Relaxed structures from a DFT study of interstitial Na at the intrinsic stacking fault on (111) in SiC (F-43m)

They can include metastable forms, forms that only their symmetry keeps from distorting, and reference structures, such as a clean host or a free molecule. Many lattices were held, and may come from another functional. Learned potentials proposed many of the starting structures, and made any amorphous part.

A periodic cell with the fault and a point defect at one site (132 C, 1 Na and 132 Si atoms, charge +1), relaxed in r2SCAN:
265
Lattice="9.2362 -5.3325 0 0 10.6651 0 0 0 27.6685" pbc="T T T"
Si 4.619 -2.667 0.001
Si 7.699 -2.668 0
Si 3.079 0 0.001
Si 6.159 -0.001 0.001
Si 1.54 2.667 0.001
Si 4.618 2.667 0.001
Si 7.695 2.665 0
Si 0 5.332 -0.003
Si 3.079 5.335 0
Si 6.158 5.332 -0.002
Si 9.235 5.332 0.001
Si 1.538 7.998 0.001
C 4.619 -2.666 1.882
C 7.698 -2.667 1.881
C 0 0 1.882
C 3.079 0 1.882
C 6.158 0 1.882
C 1.54 2.666 1.882
C 4.618 2.666 1.882
C 7.696 2.666 1.881
C 0 5.332 1.88
C 3.079 5.334 1.881
C 6.158 5.332 1.88
C 1.539 7.999 1.882
Si 6.158 -3.555 2.507
Si 1.539 -0.889 2.508
Si 4.618 -0.889 2.508
Si 7.698 -0.889 2.507
Si 0.001 1.777 2.508
Si 3.079 1.778 2.508
Si 6.157 1.777 2.508
Si 1.54 4.444 2.507
Si 4.618 4.444 2.507
Si 7.696 4.443 2.507
Si 0 7.11 2.507
Si 3.079 7.11 2.508
C 6.158 -3.555 4.39
C 1.539 -0.889 4.391
C 4.618 -0.889 4.391
C 7.697 -0.889 4.39
C 0 1.777 4.391
C 3.079 1.778 4.391
C 6.157 1.777 4.391
C 1.54 4.444 4.39
C 4.618 4.444 4.39
C 7.697 4.444 4.39
C 0 7.11 4.39
C 3.079 7.111 4.391
Si 7.697 -4.444 5.014
Si 3.079 -1.777 5.015
Si 6.158 -1.777 5.014
Si 1.54 0.889 5.015
Si 4.618 0.889 5.015
Si 7.697 0.889 5.014
Si 0.001 3.555 5.014
Si 3.079 3.555 5.014
Si 6.157 3.555 5.014
Si 1.539 6.222 5.014
Si 4.618 6.222 5.014
Si 0 8.888 5.014
C 7.697 -4.444 6.9
C 3.079 -1.777 6.9
C 6.158 -1.777 6.9
C 1.54 0.889 6.9
C 4.618 0.889 6.9
C 7.697 0.889 6.9
C 0.001 3.555 6.9
C 3.079 3.556 6.9
C 6.157 3.555 6.9
C 1.539 6.222 6.9
C 4.618 6.222 6.9
C 0 8.888 6.9
Si 4.618 -2.665 7.521
Si 7.698 -2.666 7.521
Si 0.001 0 7.521
Si 3.079 0.001 7.523
Si 6.157 0 7.521
Si 1.54 2.666 7.521
Si 4.618 2.666 7.521
Si 7.696 2.666 7.521
Si 0 5.333 7.52
Si 3.079 5.334 7.521
Si 6.158 5.333 7.52
Si 1.54 8 7.521
C 4.618 -2.665 9.41
C 7.698 -2.666 9.408
C 0.001 0 9.409
C 3.079 0.001 9.411
C 6.157 0 9.409
C 1.54 2.666 9.409
C 4.618 2.666 9.409
C 7.696 2.667 9.408
C 0 5.333 9.407
C 3.079 5.334 9.408
C 6.158 5.333 9.407
C 1.54 8 9.41
Si 6.158 -3.554 10.026
Si 1.54 -0.888 10.031
Si 4.618 -0.888 10.031
Si 7.697 -0.888 10.026
Si 0.001 1.778 10.028
Si 3.079 1.778 10.031
Si 6.157 1.778 10.028
Si 1.54 4.444 10.026
Si 4.618 4.444 10.026
Si 7.697 4.444 10.026
Si 0 7.111 10.026
Si 3.079 7.111 10.028
C 6.157 -3.554 11.914
C 1.54 -0.888 11.923
C 4.618 -0.888 11.923
C 7.697 -0.888 11.914
C -0.001 1.779 11.919
C 3.079 1.778 11.923
C 6.159 1.779 11.919
C 1.54 4.444 11.914
C 4.618 4.444 11.914
C 7.697 4.445 11.914
C 0.001 7.111 11.914
C 3.079 7.11 11.919
Si 3.079 -1.778 12.545
Si 6.161 -1.778 12.54
Si 1.538 0.891 12.545
Si 4.62 0.89 12.545
Si 7.701 0.888 12.536
Si 0 3.559 12.536
Si 3.079 3.559 12.54
Si 6.159 3.56 12.536
Si 9.234 3.554 12.54
Si 1.537 6.22 12.536
Si 4.621 6.22 12.536
Si 7.694 6.221 12.536
C 6.163 -1.779 14.434
C 9.233 -1.769 14.43
C 1.533 0.894 14.448
C 4.625 0.894 14.448
C 7.706 0.889 14.43
C 3.079 3.562 14.434
C 6.161 3.564 14.43
C 9.232 3.553 14.434
C 1.535 6.215 14.43
C 4.624 6.215 14.43
C 7.689 6.221 14.43
C 3.079 8.881 14.448
Si 9.213 -3.54 15.03
Si 6.181 1.792 15.03
Si 3.079 7.084 15.03
Si 4.628 -0.894 15.056
Si 7.695 -0.884 15.062
Si 3.079 1.79 15.056
Si 1.537 4.441 15.062
Si 4.621 4.441 15.062
Si 7.699 4.449 15.062
Si 0.005 7.111 15.062
Si 6.153 7.111 15.062
Si 1.53 9.772 15.056
C 9.138 -3.497 16.926
C 4.639 -0.899 16.947
C 3.079 1.802 16.948
C 6.256 1.835 16.926
C 3.079 6.998 16.926
C 1.519 9.766 16.947
C 7.689 -0.871 16.963
C 1.529 4.429 16.963
C 4.629 4.429 16.963
C 7.706 4.462 16.963
C 0.019 7.11 16.963
C 6.139 7.11 16.963
Si 1.362 0.993 17.517
Si 4.796 0.992 17.517
Si 3.079 8.683 17.516
Si 6.163 -1.78 17.597
Si 9.214 -1.745 17.599
Si 7.736 0.893 17.599
Si 3.079 3.563 17.597
Si 6.18 3.588 17.599
Si 9.231 3.553 17.597
Si 1.523 6.187 17.599
Si 4.635 6.187 17.599
Si 7.659 6.226 17.599
Na 3.079 0 18.241
C 7.69 -4.44 19.483
C 6.156 -1.776 19.486
C 9.23 -1.772 19.483
C 1.512 0.906 19.508
C 4.646 0.905 19.509
C 7.704 0.893 19.484
C 3.079 3.554 19.486
C 6.164 3.56 19.484
C 1.539 6.215 19.484
C 4.619 6.214 19.484
C 0.002 8.889 19.486
C 3.079 8.856 19.509
Si 7.694 -2.664 20.122
Si 6.172 0 20.129
Si 1.533 2.68 20.129
Si 4.625 2.68 20.129
Si 7.7 2.669 20.122
Si 0 5.333 20.123
Si 3.079 5.33 20.122
Si 6.158 5.333 20.123
Si 9.222 5.333 20.129
Si 1.532 7.987 20.129
Si 4.626 7.987 20.129
Si 3.079 0.001 20.347
C 4.622 -2.666 22.014
C 7.699 -2.667 22.006
C 6.16 -0.003 22.014
C 1.541 2.67 22.014
C 4.617 2.67 22.014
C 7.695 2.665 22.006
C 0 5.333 22.006
C 3.079 5.335 22.006
C 6.158 5.333 22.006
C 9.234 5.33 22.014
C 1.536 7.999 22.014
C 3.079 0 22.131
Si 6.162 -3.557 22.644
Si 7.701 -0.892 22.644
Si 0 1.778 22.644
Si 6.158 1.778 22.644
Si 9.232 1.776 22.644
Si 1.54 4.449 22.644
Si 4.618 4.449 22.644
Si 7.693 4.441 22.644
Si 3.079 7.11 22.644
Si 4.645 -0.904 22.68
Si 3.079 1.808 22.68
Si 1.513 9.762 22.68
C 6.16 -3.556 24.525
C 4.625 -0.893 24.546
C 7.699 -0.891 24.525
C 0.001 1.777 24.525
C 3.079 1.786 24.546
C 6.157 1.777 24.525
C 9.234 1.777 24.525
C 1.54 4.446 24.525
C 4.618 4.446 24.525
C 7.695 4.442 24.525
C 3.079 7.111 24.525
C 1.532 9.772 24.546
Si 6.165 -1.782 25.166
Si 1.536 0.89 25.165
Si 4.621 0.89 25.165
Si 7.696 0.887 25.156
Si 0.002 3.555 25.156
Si 3.079 3.564 25.166
Si 6.156 3.555 25.156
Si 9.229 3.551 25.166
Si 1.538 6.223 25.157
Si 4.619 6.223 25.156
Si 7.698 6.22 25.156
Si 3.079 8.884 25.165
C 7.698 -4.445 27.037
C 3.079 -1.779 27.042
C 6.161 -1.78 27.043
C 1.539 0.889 27.042
C 4.619 0.889 27.042
C 7.696 0.888 27.037
C 0.001 3.555 27.037
C 3.079 3.558 27.043
C 6.157 3.555 27.037
C 9.233 3.553 27.043
C 1.539 6.222 27.037
C 4.618 6.222 27.037

A periodic cell with the fault and a point defect at one site (132 C, 1 Na and 132 Si atoms, charge +1), relaxed in r2SCAN:
265
Lattice="9.2362 -5.3325 0 0 10.6651 0 0 0 27.6685" pbc="T T T"
C 4.619 -2.666 1.875
C 7.698 -2.666 1.875
C 0.001 0 1.875
C 3.079 0 1.875
C 6.158 0 1.875
C 1.54 2.666 1.875
C 4.618 2.666 1.875
C 7.697 2.666 1.875
C 0.001 5.333 1.875
C 3.079 5.333 1.874
C 6.158 5.333 1.875
C 1.54 7.999 1.875
Si 6.158 -3.555 2.499
Si 1.54 -0.889 2.5
Si 4.619 -0.889 2.5
Si 7.698 -0.889 2.499
Si 0.001 1.778 2.499
Si 3.079 1.778 2.5
Si 6.158 1.777 2.499
Si 1.54 4.444 2.499
Si 4.619 4.444 2.499
Si 7.698 4.444 2.499
Si 0 7.11 2.499
Si 3.079 7.111 2.499
C 6.158 -3.555 4.385
C 1.54 -0.888 4.386
C 4.618 -0.888 4.386
C 7.697 -0.889 4.385
C 0.001 1.778 4.385
C 3.079 1.778 4.386
C 6.157 1.778 4.385
C 1.54 4.444 4.385
C 4.618 4.444 4.385
C 7.697 4.444 4.385
C 0 7.11 4.385
C 3.079 7.111 4.385
Si 7.698 -4.443 5.007
Si 3.079 -1.777 5.009
Si 6.158 -1.777 5.008
Si 1.54 0.889 5.009
Si 4.618 0.889 5.009
Si 7.697 0.889 5.007
Si 0.001 3.555 5.007
Si 3.079 3.556 5.008
Si 6.157 3.555 5.007
Si 1.54 6.222 5.007
Si 4.618 6.222 5.007
Si 0 8.888 5.008
C 7.698 -4.443 6.895
C 3.079 -1.776 6.899
C 6.158 -1.777 6.897
C 1.54 0.889 6.899
C 4.618 0.889 6.899
C 7.696 0.889 6.895
C 0.001 3.555 6.895
C 3.079 3.556 6.897
C 6.157 3.555 6.895
C 1.54 6.223 6.895
C 4.618 6.223 6.895
C 0 8.888 6.897
Si 4.618 -2.665 7.517
Si 7.698 -2.666 7.515
Si 0 0 7.517
Si 3.079 0.001 7.521
Si 6.157 0 7.517
Si 1.54 2.667 7.518
Si 4.618 2.667 7.517
Si 7.696 2.666 7.515
Si 0 5.333 7.512
Si 3.079 5.334 7.515
Si 6.157 5.333 7.512
Si 1.539 8 7.517
C 4.619 -2.666 9.409
C 7.698 -2.666 9.406
C 0 0 9.409
C 3.079 0.001 9.416
C 6.158 0 9.409
C 1.54 2.667 9.41
C 4.618 2.667 9.409
C 7.696 2.666 9.405
C 0 5.333 9.4
C 3.079 5.334 9.406
C 6.158 5.333 9.4
C 1.539 7.999 9.409
Si 4.62 -0.889 10.03
Si 7.701 -0.888 10.02
Si 0 1.778 10.027
Si 3.079 1.78 10.03
Si 6.158 1.778 10.027
Si 9.235 1.775 10.02
Si 1.537 4.447 10.02
Si 4.621 4.447 10.02
Si 7.694 4.445 10.02
Si 3.079 7.11 10.027
Si 6.159 7.107 10.02
Si 1.538 9.776 10.03
C 4.624 -0.891 11.929
C 7.706 -0.888 11.911
C -0.001 1.779 11.92
C 3.079 1.785 11.929
C 6.159 1.779 11.92
C 9.232 1.771 11.911
C 7.689 4.444 11.911
C 1.535 4.452 11.911
C 4.623 4.452 11.911
C 3.079 7.11 11.92
C 6.162 7.103 11.911
C 1.534 9.774 11.929
Si 6.18 -1.79 12.515
Si 1.534 0.893 12.545
Si 4.624 0.893 12.545
Si 7.695 0.885 12.544
Si 9.215 3.543 12.515
Si 0.005 3.556 12.544
Si 3.079 3.581 12.515
Si 6.153 3.556 12.544
Si 1.537 6.226 12.544
Si 4.621 6.226 12.544
Si 7.699 6.217 12.544
Si 3.079 8.882 12.545
C 6.237 -1.823 14.407
C 1.537 0.891 14.447
C 4.622 0.891 14.446
C 7.689 0.875 14.444
C 9.157 3.51 14.407
C 0.017 3.556 14.444
C 3.079 3.648 14.407
C 6.141 3.556 14.444
C 1.531 6.237 14.444
C 4.627 6.237 14.444
C 7.706 6.207 14.444
C 3.079 8.885 14.447
Si 4.763 -0.971 14.997
Si 3.079 1.945 14.998
Si 1.395 9.694 14.998
Si 9.235 -3.553 15.08
Si 7.728 -0.893 15.081
Si 6.16 1.779 15.08
Si 9.217 1.754 15.081
Si 7.667 4.44 15.081
Si 1.529 4.473 15.081
Si 4.63 4.473 15.081
Si 3.079 7.108 15.08
Si 6.178 7.087 15.081
Na 3.08 0 16.001
C 9.218 -3.544 16.975
C 4.674 -0.921 16.987
C 7.705 -0.89 16.972
C 3.079 1.841 16.987
C 6.178 1.789 16.976
C 9.233 1.773 16.972
C 7.691 4.443 16.973
C 1.538 4.451 16.972
C 4.621 4.451 16.972
C 3.08 7.088 16.976
C 6.163 7.105 16.972
C 1.485 9.744 16.987
Si 6.188 -1.794 17.625
Si 7.704 0.884 17.61
Si 9.208 3.538 17.625
Si 0.002 3.563 17.61
Si 3.08 3.589 17.625
Si 6.157 3.563 17.61
Si 1.533 6.219 17.61
Si 4.626 6.219 17.61
Si 7.692 6.217 17.61
Si 1.483 0.922 17.654
Si 4.676 0.922 17.654
Si 3.08 8.822 17.655
C 6.167 -1.782 19.501
C 1.535 0.892 19.511
C 4.624 0.892 19.511
C 7.698 0.887 19.492
C 0.003 3.556 19.492
C 3.08 3.565 19.501
C 6.156 3.556 19.492
C 9.229 3.55 19.501
C 1.539 6.223 19.492
C 4.621 6.223 19.492
C 7.698 6.22 19.492
C 3.08 8.882 19.511
Si 4.628 -2.671 20.135
Si 7.704 -2.669 20.132
Si 3.08 0 20.131
Si 6.167 -0.005 20.135
Si 1.54 2.677 20.136
Si 4.619 2.676 20.136
Si 7.692 2.663 20.132
Si 0.001 5.333 20.128
Si 3.08 5.339 20.132
Si 6.159 5.333 20.128
Si 9.229 5.328 20.136
Si 1.532 7.994 20.136
C 4.621 -2.667 22.011
C 7.701 -2.668 22.01
C 3.08 0 22.008
C 6.16 -0.001 22.011
C 1.541 2.668 22.011
C 4.619 2.668 22.011
C 7.695 2.665 22.01
C 0.001 5.333 22.008
C 3.08 5.336 22.01
C 6.159 5.333 22.008
C 1.539 7.998 22.011
C 0 10.664 22.011
Si 6.161 -3.556 22.641
Si 1.54 -0.889 22.641
Si 4.62 -0.889 22.641
Si 7.7 -0.89 22.641
Si 0.002 1.777 22.642
Si 3.08 1.779 22.641
Si 6.158 1.777 22.642
Si 1.541 4.446 22.642
Si 4.619 4.446 22.642
Si 7.696 4.443 22.642
Si -0.001 7.109 22.641
Si 3.08 7.111 22.642
C 6.16 -3.555 24.521
C 1.541 -0.888 24.52
C 4.619 -0.888 24.52
C 7.699 -0.889 24.521
C 0.002 1.777 24.521
C 3.08 1.778 24.521
C 6.158 1.777 24.522
C 1.541 4.445 24.521
C 4.619 4.445 24.521
C 7.697 4.444 24.521
C 0 7.11 24.521
C 3.08 7.111 24.522
Si 6.159 -1.777 25.15
Si 3.08 3.556 25.15
Si 0.001 8.888 25.15
Si 7.699 -4.444 25.15
Si 3.08 -1.777 25.15
Si 1.541 0.889 25.15
Si 4.619 0.889 25.151
Si 7.698 0.889 25.15
Si 0.002 3.555 25.15
Si 6.158 3.555 25.15
Si 1.54 6.222 25.15
Si 4.62 6.222 25.15
C 7.698 -4.444 27.032
C 3.08 -1.777 27.032
C 6.159 -1.777 27.032
C 1.541 0.889 27.032
C 4.619 0.889 27.033
C 7.698 0.889 27.032
C 0.001 3.555 27.032
C 3.08 3.555 27.032
C 6.158 3.555 27.032
C 1.54 6.222 27.032
C 4.619 6.222 27.032
C 0.001 8.888 27.032
Si 4.619 -2.666 27.659
Si 7.698 -2.666 27.659
Si 0.001 0 27.659
Si 3.08 0 27.66
Si 6.158 0 27.659
Si 1.54 2.667 27.659
Si 4.619 2.666 27.659
Si 7.698 2.666 27.659
Si 0.001 5.333 27.659
Si 3.08 5.333 27.659
Si 6.159 5.333 27.659
Si 1.54 7.999 27.659

A periodic cell with the fault and a point defect at one site (132 C, 1 Na and 132 Si atoms, charge +1), relaxed in r2SCAN:
265
Lattice="9.2362 -5.3325 0 0 10.6651 0 0 0 27.6685" pbc="T T T"
C 4.618 -2.666 1.872
C 7.697 -2.666 1.872
C 0 0.001 1.87
C 3.079 0.001 1.872
C 6.158 0.001 1.872
C 1.54 2.667 1.872
C 4.619 2.667 1.872
C 7.697 2.667 1.872
C 0 5.333 1.872
C 3.079 5.333 1.872
C 6.158 5.333 1.872
C 1.54 8 1.872
Si 6.158 -3.554 2.494
Si 1.539 -0.888 2.493
Si 4.618 -0.888 2.494
Si 7.697 -0.888 2.494
Si 0.001 1.778 2.493
Si 3.079 1.778 2.494
Si 6.158 1.778 2.494
Si 1.54 4.444 2.494
Si 4.619 4.444 2.494
Si 7.698 4.445 2.493
Si 0 7.111 2.494
Si 3.079 7.111 2.494
C 6.158 -3.555 4.383
C 1.539 -0.888 4.381
C 4.618 -0.888 4.383
C 7.697 -0.889 4.383
C 0 1.777 4.381
C 3.079 1.778 4.383
C 6.158 1.778 4.383
C 1.54 4.444 4.383
C 4.619 4.444 4.383
C 7.698 4.445 4.381
C 0 7.11 4.383
C 3.079 7.111 4.383
Si 7.698 -4.444 5.002
Si 3.078 -1.776 5.001
Si 6.158 -1.777 5.003
Si 1.54 0.889 5.003
Si 4.619 0.889 5.003
Si 7.697 0.889 5.003
Si 0.001 3.554 5.001
Si 3.079 3.556 5.003
Si 6.159 3.556 5.001
Si 1.54 6.221 5.003
Si 4.618 6.222 5.003
Si 0 8.888 5.002
C 7.698 -4.444 6.894
C 3.076 -1.775 6.891
C 6.157 -1.777 6.895
C 1.54 0.889 6.894
C 4.62 0.89 6.895
C 7.698 0.888 6.895
C 0 3.551 6.89
C 3.08 3.556 6.895
C 6.161 3.557 6.891
C 1.539 6.22 6.895
C 4.617 6.223 6.895
C 0 8.888 6.894
Si 4.613 -2.663 7.507
Si 7.696 -2.667 7.511
Si 0 0 7.513
Si 3.079 0.001 7.511
Si 6.158 0 7.515
Si 1.541 2.666 7.511
Si 4.624 2.67 7.507
Si 7.698 2.666 7.511
Si 0 5.326 7.507
Si 3.079 5.333 7.515
Si 6.158 5.334 7.511
Si 1.539 7.999 7.51
C 4.604 -2.658 9.397
C 7.693 -2.668 9.405
C 0 0 9.408
C 3.08 0.005 9.405
C 6.158 0 9.409
C 1.544 2.665 9.405
C 4.633 2.675 9.397
C 7.701 2.664 9.405
C 0 5.316 9.397
C 3.079 5.333 9.409
C 6.157 5.337 9.405
C 1.536 7.996 9.405
Si 6.137 -3.543 9.996
Si 1.541 -0.889 10.023
Si 4.616 -0.883 10.028
Si 7.694 -0.893 10.028
Si 0 1.779 10.023
Si 3.1 1.79 9.997
Si 6.164 1.777 10.028
Si 1.543 4.439 10.028
Si 4.621 4.449 10.028
Si 7.696 4.443 10.023
Si 0 7.086 9.996
Si 3.073 7.11 10.028
C 6.08 -3.51 11.884
C 1.543 -0.89 11.922
C 4.61 -0.875 11.923
C 7.69 -0.903 11.923
C 0 1.781 11.922
C 3.157 1.823 11.884
C 6.174 1.778 11.923
C 1.547 4.43 11.923
C 7.695 4.443 11.922
C 4.627 4.457 11.923
C 0 7.02 11.884
C 3.063 7.111 11.923
Si 7.553 -4.36 12.478
Si 1.684 0.972 12.479
Si 0.001 8.722 12.478
Si 3.081 -1.779 12.559
Si 6.139 -1.754 12.56
Si 4.648 0.893 12.56
Si 7.686 0.861 12.56
Si 0 3.557 12.559
Si 3.098 3.579 12.56
Si 6.156 3.554 12.559
Si 1.551 6.193 12.56
Si 4.589 6.226 12.56
Na 0 0 13.485
C 7.641 -4.411 14.466
C 3.098 -1.788 14.454
C 6.153 -1.772 14.451
C 1.595 0.921 14.466
C 4.625 0.89 14.451
C 7.694 0.883 14.451
C 6.139 3.544 14.454
C 0 3.577 14.454
C 3.083 3.56 14.451
C 1.542 6.215 14.451
C 4.611 6.222 14.451
C 0 8.823 14.466
Si 6.128 -3.538 15.108
Si 1.597 -0.922 15.138
Si 4.624 -0.884 15.094
Si 7.69 -0.885 15.094
Si 0 1.844 15.138
Si 3.109 1.795 15.108
Si 6.158 1.77 15.094
Si 1.547 4.447 15.094
Si 4.612 4.448 15.094
Si 7.639 4.411 15.138
Si 0 7.076 15.108
Si 3.078 7.103 15.094
C 6.149 -3.55 16.989
C 1.544 -0.891 16.999
C 4.618 -0.886 16.981
C 7.695 -0.889 16.981
C 0 1.784 16.999
C 3.087 1.783 16.989
C 6.159 1.777 16.981
C 1.541 4.443 16.981
C 4.618 4.447 16.981
C 7.692 4.441 16.999
C 0 7.101 16.989
C 3.077 7.109 16.981
Si 7.689 -4.439 17.62
Si 3.087 -1.782 17.624
Si 6.156 -1.774 17.619
Si 1.547 0.894 17.62
Si 4.622 0.889 17.619
Si 7.695 0.886 17.619
Si 0 3.565 17.624
Si 3.081 3.558 17.619
Si 6.149 3.55 17.624
Si 1.541 6.219 17.619
Si 4.614 6.222 17.619
Si 0 8.879 17.62
C 7.696 -4.443 19.495
C 3.081 -1.778 19.498
C 6.157 -1.776 19.496
C 1.54 0.89 19.495
C 4.619 0.889 19.496
C 7.696 0.888 19.496
C 0 3.558 19.498
C 3.079 3.557 19.496
C 6.155 3.554 19.498
C 1.54 6.221 19.496
C 4.617 6.221 19.496
C 0 8.887 19.495
Si 4.62 -2.667 20.129
Si 7.696 -2.664 20.128
Si 0 0 20.126
Si 3.08 0 20.128
Si 6.158 0.001 20.129
Si 1.54 2.668 20.128
Si 4.616 2.666 20.129
Si 7.696 2.666 20.128
Si 0 5.335 20.129
Si 3.079 5.333 20.129
Si 6.156 5.333 20.128
Si 1.54 7.998 20.128
C 4.618 -2.666 22.008
C 7.697 -2.665 22.007
C 0 0.001 22.006
C 3.079 0.001 22.007
C 6.157 0.001 22.008
C 1.539 2.667 22.007
C 4.618 2.667 22.008
C 7.697 2.667 22.007
C 0 5.334 22.008
C 3.079 5.333 22.008
C 6.157 5.333 22.007
C 1.539 7.999 22.007
Si 6.158 -3.554 22.637
Si 1.539 -0.888 22.636
Si 4.618 -0.888 22.637
Si 7.697 -0.888 22.637
Si 0 1.778 22.636
Si 3.078 1.778 22.637
Si 6.157 1.778 22.637
Si 1.539 4.445 22.637
Si 4.618 4.444 22.637
Si 7.697 4.444 22.636
Si 0 7.111 22.637
Si 3.079 7.111 22.637
C 6.157 -3.554 24.518
C 1.539 -0.888 24.517
C 4.618 -0.888 24.518
C 7.697 -0.888 24.518
C 0 1.778 24.517
C 3.079 1.778 24.518
C 6.158 1.778 24.518
C 1.539 4.444 24.518
C 4.618 4.445 24.518
C 7.697 4.445 24.517
C 0 7.111 24.518
C 3.079 7.111 24.518
Si 7.697 -4.443 25.145
Si 3.079 -1.777 25.145
Si 6.158 -1.777 25.145
Si 1.539 0.89 25.145
Si 4.618 0.89 25.145
Si 7.697 0.89 25.145
Si 0 3.556 25.145
Si 3.079 3.556 25.145
Si 6.158 3.556 25.145
Si 1.539 6.222 25.145
Si 4.618 6.222 25.145
Si 0 8.888 25.145
C 7.697 -4.443 27.029
C 3.079 -1.776 27.029
C 6.158 -1.777 27.03
C 1.54 0.89 27.029
C 4.618 0.89 27.03
C 7.697 0.89 27.03
C 0 3.556 27.029
C 3.079 3.556 27.03
C 6.158 3.556 27.03
C 1.54 6.222 27.03
C 4.618 6.222 27.03
C 0 8.889 27.029
Si 4.618 -2.665 27.654
Si 7.697 -2.665 27.654
Si 0 0.001 27.653
Si 3.079 0.001 27.654
Si 6.158 0.001 27.654
Si 1.54 2.667 27.654
Si 4.619 2.667 27.654
Si 7.697 2.667 27.654
Si 0 5.333 27.654
Si 3.079 5.333 27.654
Si 6.158 5.334 27.654
Si 1.54 8 27.654
